Relaxed crystal structures

Na2CdGe2Se6 (Cc), relaxed in r2SCAN+rVV10:
{"group": "Cc", "cell": {"a": 7.542, "b": 13.22, "c": 12.11, "beta": 98.49}, "sites": [["Na", "4a", 0, 0.0042, 0], ["Na", "4a", 0.1095, 0.3009, 0.633], ["Cd", "4a", 0.1692, 0.2515, 0.2906], ["Ge", "4a", 0.0483, 0.3599, 0.0106], ["Ge", "4a", 0.3589, 0.0228, 0.7623], ["Se", "4a", 0.0892, 0.0581, 0.2732], ["Se", "4a", 0.1279, 0.4333, 0.8438], ["Se", "4a", 0.3158, 0.3449, 0.1322], ["Se", "4a", 0.3433, 0.1884, 0.8182], ["Se", "4a", 0.3755, 0.2865, 0.4835], ["Se", "4a", 0.3898, 0.0034, 0.0697]]}

Na2CdGe2Se6 (Cc), relaxed in r2SCAN:
{"group": "Cc", "cell": {"a": 7.647, "b": 13.311, "c": 12.222, "beta": 98.69}, "sites": [["Na", "4a", 0, 0.0068, 0], ["Na", "4a", 0.1075, 0.2992, 0.6344], ["Cd", "4a", 0.167, 0.2504, 0.2896], ["Ge", "4a", 0.0433, 0.3603, 0.011], ["Ge", "4a", 0.3587, 0.0225, 0.762], ["Se", "4a", 0.0914, 0.0569, 0.273], ["Se", "4a", 0.1222, 0.4321, 0.8452], ["Se", "4a", 0.3085, 0.3438, 0.131], ["Se", "4a", 0.3459, 0.1875, 0.8166], ["Se", "4a", 0.3694, 0.2841, 0.4831], ["Se", "4a", 0.3893, 0.0037, 0.0709]]}
